Relaxed structures: Pm-3m VTc(100) on Fd-3m ZnGa2O4(100)

4 cells of VTc(100) on 1 of ZnGa2O4(100), with [001] along [011]; the film is strained by −2.0% and −2.0% in the plane and +1.0% along its normal. The learned potential PET-MAD placed the film on the substrate, for up to three pairs of terminations. DFT then relaxed up to 6 Å on each side of the interface, with the rest of the substrate held and the rest of the film rigid, and the same atoms of each slab alone.

The interface (18 Ga, 36 O, 16 Tc, 16 V and 9 Zn atoms), relaxed in r2SCAN+rVV10:
95
Lattice="5.8848 0 0 0 5.8848 0 0 0 44.8" pbc="T T F"
O 1.332 3.342 7.085
O 4.409 5.254 7.473
Ga 5.814 4.226 7.556
Zn 2.412 2.984 8.552
Ga 4.343 5.882 9.274
O 5.83 1.241 9.402
O 2.846 1.336 9.491
O 0.041 4.487 9.489
O 2.821 4.586 9.628
Ga 1.335 0.024 9.718
Zn 5.871 2.815 10.555
O 4.246 0.009 11.434
O 1.597 0.03 11.596
Ga 2.969 1.47 11.586
Ga 2.954 4.426 11.586
O 1.618 2.926 11.671
O 4.271 2.94 11.67
Zn 5.804 0 12.631
O 2.942 1.605 13.565
O 2.942 4.279 13.565
Ga 1.471 2.942 13.66
Ga 4.414 2.942 13.66
O 0 1.605 13.755
O 0 4.279 13.755
Zn 2.942 0 14.7
O 1.337 2.942 15.646
O 4.548 2.942 15.646
Ga 0 1.471 15.741
Ga 0 4.414 15.741
O 1.337 0 15.836
O 4.548 0 15.836
Zn 2.942 2.942 16.781
O 0 1.337 17.727
O 0 4.548 17.727
Ga 1.471 0 17.821
Ga 4.414 0 17.821
O 2.942 1.337 17.916
O 2.942 4.548 17.916
Zn 0 2.942 18.862
O 1.605 0 19.807
O 4.279 0 19.807
Ga 2.942 1.471 19.902
Ga 2.942 4.414 19.902
O 1.605 2.942 19.997
O 4.279 2.942 19.997
Zn 0 0 20.946
O 2.942 1.632 21.859
O 2.942 4.255 21.859
Ga 1.462 2.943 22.003
Ga 4.423 2.943 22.003
O 0.001 1.6 22.101
O 0.001 4.286 22.102
Zn 2.943 0.001 22.841
O 1.348 2.944 23.986
O 4.533 2.944 23.984
O 1.404 0.005 24.134
O 4.489 0.004 24.118
Ga 5.883 1.45 24.103
Ga 5.883 4.439 24.103
Zn 2.94 2.949 25.257
Ga 2.94 5.884 25.559
O 5.877 1.492 26.042
O 5.878 4.389 26.042
V 1.359 1.475 27.308
V 4.492 1.454 27.301
V 1.361 4.402 27.308
V 4.494 4.423 27.3
Tc 2.933 2.938 28.709
Tc 2.919 5.881 28.741
Tc 5.864 5.882 28.844
Tc 5.872 2.939 28.854
V 1.473 1.466 30.34
V 4.379 1.467 30.34
V 1.473 4.412 30.34
V 4.379 4.411 30.34
Tc 2.926 2.939 31.795
Tc 5.868 2.939 31.811
Tc 2.927 5.881 31.802
Tc 5.869 5.881 31.808
V 1.455 1.468 33.371
V 4.397 1.468 33.371
V 1.455 4.41 33.371
V 4.397 4.41 33.371
Tc 2.928 2.94 34.84
Tc 5.87 2.94 34.84
Tc 2.928 5.882 34.84
Tc 5.87 5.882 34.84
V 1.455 1.47 36.435
V 4.398 1.47 36.435
V 1.455 4.412 36.435
V 4.398 4.412 36.435
Tc 2.931 0.001 37.766
Tc 5.874 0.001 37.766
Tc 2.931 2.943 37.766
Tc 5.874 2.943 37.766

The strained slab of Pm-3m VTc(100) alone (16 Tc and 16 V atoms), relaxed in r2SCAN+rVV10:
32
Lattice="5.8848 0 0 0 5.8848 0 0 0 24" pbc="T T F"
V 1.372 1.403 6.785
V 4.486 1.526 6.784
V 4.316 4.342 6.783
V 1.549 4.471 6.783
Tc 2.928 2.935 8.159
Tc 5.87 2.934 8.158
Tc 2.928 5.878 8.159
Tc 5.87 5.877 8.159
V 1.454 1.462 9.743
V 4.401 1.465 9.744
V 1.458 4.408 9.743
V 4.396 4.404 9.743
Tc 2.929 2.937 11.211
Tc 5.869 2.933 11.21
Tc 2.927 5.875 11.211
Tc 5.872 5.879 11.21
V 1.457 1.463 12.773
V 4.399 1.463 12.773
V 1.457 4.406 12.773
V 4.399 4.406 12.773
Tc 2.929 2.936 14.242
Tc 5.872 2.936 14.242
Tc 2.929 5.878 14.242
Tc 5.872 5.878 14.242
V 1.457 1.466 15.837
V 4.399 1.466 15.837
V 1.457 4.408 15.837
V 4.399 4.408 15.837
Tc 2.933 2.939 17.168
Tc 5.875 2.939 17.168
Tc 2.933 5.882 17.168
Tc 5.875 5.882 17.168

The interface (18 Ga, 36 O, 16 Tc, 16 V and 9 Zn atoms), relaxed in r2SCAN+rVV10:
95
Lattice="5.8848 0 0 0 5.8848 0 0 0 44.8" pbc="T T F"
O 1.43 2.676 6.842
O 4.224 3.878 6.862
Ga 5.842 3.439 7.205
Zn 2.922 2.997 7.898
O 5.827 1.24 9
O 0.058 4.543 8.951
O 2.95 1.308 9.124
Ga 4.431 5.833 9.148
Ga 1.42 0.058 9.203
O 2.896 4.616 9.206
Zn 0.006 2.873 10.129
O 1.605 0.027 11.136
O 4.272 5.873 11.108
Ga 2.963 1.48 11.161
Ga 2.927 4.418 11.179
O 1.61 2.937 11.258
O 4.279 2.945 11.255
Zn 5.872 0.001 12.244
O 2.942 1.605 13.156
O 2.942 4.279 13.156
O 0 1.605 13.346
Ga 1.471 2.942 13.251
Ga 4.414 2.942 13.251
O 0 4.279 13.346
Zn 2.942 0 14.291
O 1.337 2.942 15.236
O 4.548 2.942 15.236
Ga 0 1.471 15.331
Ga 0 4.414 15.331
O 1.337 0 15.426
O 4.548 0 15.426
Zn 2.942 2.942 16.372
O 0 1.337 17.317
O 0 4.548 17.317
Ga 1.471 0 17.412
Ga 4.414 0 17.412
O 2.942 1.337 17.507
O 2.942 4.548 17.507
Zn 0 2.942 18.452
O 1.605 0 19.397
O 4.279 0 19.397
Ga 2.942 1.471 19.492
Ga 2.942 4.414 19.492
O 1.605 2.942 19.587
O 4.279 2.942 19.587
Zn 0.001 0.036 20.523
O 2.943 1.606 21.487
O 2.943 4.271 21.48
Ga 1.471 2.926 21.57
Ga 4.409 2.94 21.559
O 0.008 4.272 21.594
O 5.877 1.623 21.688
Zn 3.029 5.881 22.632
Ga 5.877 4.494 23.504
O 1.274 2.985 23.58
O 4.549 3.01 23.586
Ga 5.814 1.477 23.701
O 1.375 5.881 23.729
O 4.642 5.877 23.709
Zn 2.915 3.065 24.681
Ga 1.629 0.291 25.638
O 3.166 1.427 25.718
O 2.398 4.408 26.016
V 3.61 1.566 27.471
V 0.86 4.44 27.501
V 0.513 1.407 27.629
V 3.562 4.383 27.566
Tc 2.131 0.007 28.992
Tc 5.066 0.006 28.968
Tc 2.138 2.948 29.002
Tc 5.083 2.964 28.973
V 0.654 1.48 30.561
V 3.607 1.477 30.566
V 0.654 4.414 30.559
V 3.608 4.418 30.554
Tc 2.13 0.005 32.02
Tc 5.075 0.005 32.019
Tc 5.072 2.942 32.022
Tc 2.131 2.951 32.024
V 0.656 1.474 33.589
V 3.599 1.474 33.589
V 0.656 4.417 33.589
V 3.599 4.417 33.589
Tc 2.129 0.004 35.058
Tc 5.071 0.004 35.058
Tc 2.129 2.947 35.058
Tc 5.071 2.947 35.058
V 0.657 1.477 36.653
V 3.599 1.477 36.653
V 0.657 4.419 36.653
V 3.599 4.419 36.653
Tc 2.132 0.008 37.984
Tc 5.075 0.008 37.984
Tc 2.132 2.95 37.984
Tc 5.075 2.95 37.984

The interface (18 Ga, 36 O, 16 Tc, 16 V and 9 Zn atoms), relaxed in r2SCAN+rVV10:
95
Lattice="5.8848 0 0 0 5.8848 0 0 0 44.8" pbc="T T F"
O 1.332 3.342 6.988
O 4.409 5.254 7.376
Ga 5.814 4.226 7.46
Zn 2.412 2.984 8.456
Ga 4.343 5.882 9.177
O 5.83 1.241 9.306
O 2.846 1.336 9.394
O 0.041 4.487 9.392
O 2.821 4.586 9.532
Ga 1.335 0.024 9.622
Zn 5.871 2.815 10.459
O 4.246 0.009 11.338
O 1.597 0.03 11.5
Ga 2.969 1.47 11.489
Ga 2.954 4.426 11.49
O 1.618 2.926 11.574
O 4.271 2.94 11.573
Zn 5.804 0 12.534
O 2.942 1.605 13.469
O 2.942 4.279 13.469
Ga 1.471 2.942 13.564
Ga 4.414 2.942 13.564
O 0 1.605 13.659
O 0 4.279 13.659
Zn 2.942 0 14.604
O 1.337 2.942 15.55
O 4.548 2.942 15.55
Ga 0 1.471 15.644
Ga 0 4.414 15.644
O 1.337 0 15.739
O 4.548 0 15.739
Zn 2.942 2.942 16.685
O 0 1.337 17.63
O 0 4.548 17.63
Ga 1.471 0 17.725
Ga 4.414 0 17.725
O 2.942 1.337 17.82
O 2.942 4.548 17.82
Zn 0 2.942 18.765
O 1.605 0 19.711
O 4.279 0 19.711
Ga 2.942 1.471 19.806
Ga 2.942 4.414 19.806
O 1.605 2.942 19.901
O 4.279 2.942 19.901
Zn 0 5.842 20.838
O 2.942 1.623 21.768
O 2.943 4.269 21.786
O 0 1.58 21.947
Ga 1.461 2.949 21.893
Ga 4.424 2.949 21.893
O 0 4.269 22.011
Zn 2.941 0.021 22.825
Ga 0 1.373 23.876
O 1.325 2.872 23.865
O 4.561 2.873 23.866
Ga 0.002 4.387 24.081
O 1.363 5.857 24.088
O 4.519 5.854 24.09
Zn 2.943 3.096 25.033
Ga 2.951 5.526 25.59
O 2.946 1.446 26.005
O 0.003 4.163 25.953
Tc 1.423 4.254 27.391
Tc 4.471 4.254 27.394
Tc 1.427 1.367 27.481
Tc 4.463 1.368 27.482
V 0.009 5.729 28.844
V 2.951 5.74 28.815
V 0.009 2.782 28.893
V 2.951 2.8 28.851
Tc 1.478 1.323 30.426
Tc 4.422 1.323 30.426
Tc 1.481 4.27 30.411
Tc 4.42 4.27 30.41
V 0.008 2.797 31.892
V 2.95 2.794 31.884
V 0.008 5.737 31.883
V 2.95 5.734 31.876
Tc 1.479 1.323 33.441
Tc 4.421 1.323 33.441
Tc 1.479 4.266 33.441
Tc 4.421 4.266 33.441
V 0.006 2.796 34.906
V 2.949 2.796 34.906
V 0.006 5.738 34.906
V 2.949 5.738 34.906
Tc 1.478 1.324 36.494
Tc 4.42 1.324 36.494
Tc 1.478 4.267 36.494
Tc 4.42 4.267 36.494
V 0.012 2.796 37.824
V 2.955 2.796 37.824
V 0.012 5.738 37.824
V 2.955 5.738 37.824

The strained slab of Pm-3m VTc(100) alone (16 Tc and 16 V atoms), relaxed in r2SCAN+rVV10:
32
Lattice="5.8848 0 0 0 5.8848 0 0 0 24" pbc="T T F"
Tc 1.468 1.341 6.845
Tc 4.413 1.302 6.845
Tc 4.43 4.243 6.845
Tc 1.49 4.283 6.845
V 0.007 2.794 8.157
V 2.95 2.792 8.153
V 0.006 5.736 8.154
V 2.949 5.735 8.156
Tc 1.478 1.319 9.769
Tc 4.42 1.325 9.769
Tc 1.478 4.261 9.769
Tc 4.42 4.267 9.769
V 0.007 2.793 11.212
V 2.949 2.793 11.212
V 0.007 5.736 11.212
V 2.949 5.735 11.212
Tc 1.478 1.322 12.786
Tc 4.42 1.322 12.786
Tc 1.478 4.264 12.786
Tc 4.42 4.264 12.786
V 0.005 2.794 14.251
V 2.948 2.794 14.251
V 0.005 5.736 14.251
V 2.948 5.736 14.251
Tc 1.477 1.323 15.839
Tc 4.419 1.323 15.839
Tc 1.477 4.265 15.839
Tc 4.419 4.265 15.839
V 0.011 2.794 17.17
V 2.953 2.794 17.17
V 0.011 5.736 17.17
V 2.953 5.736 17.17
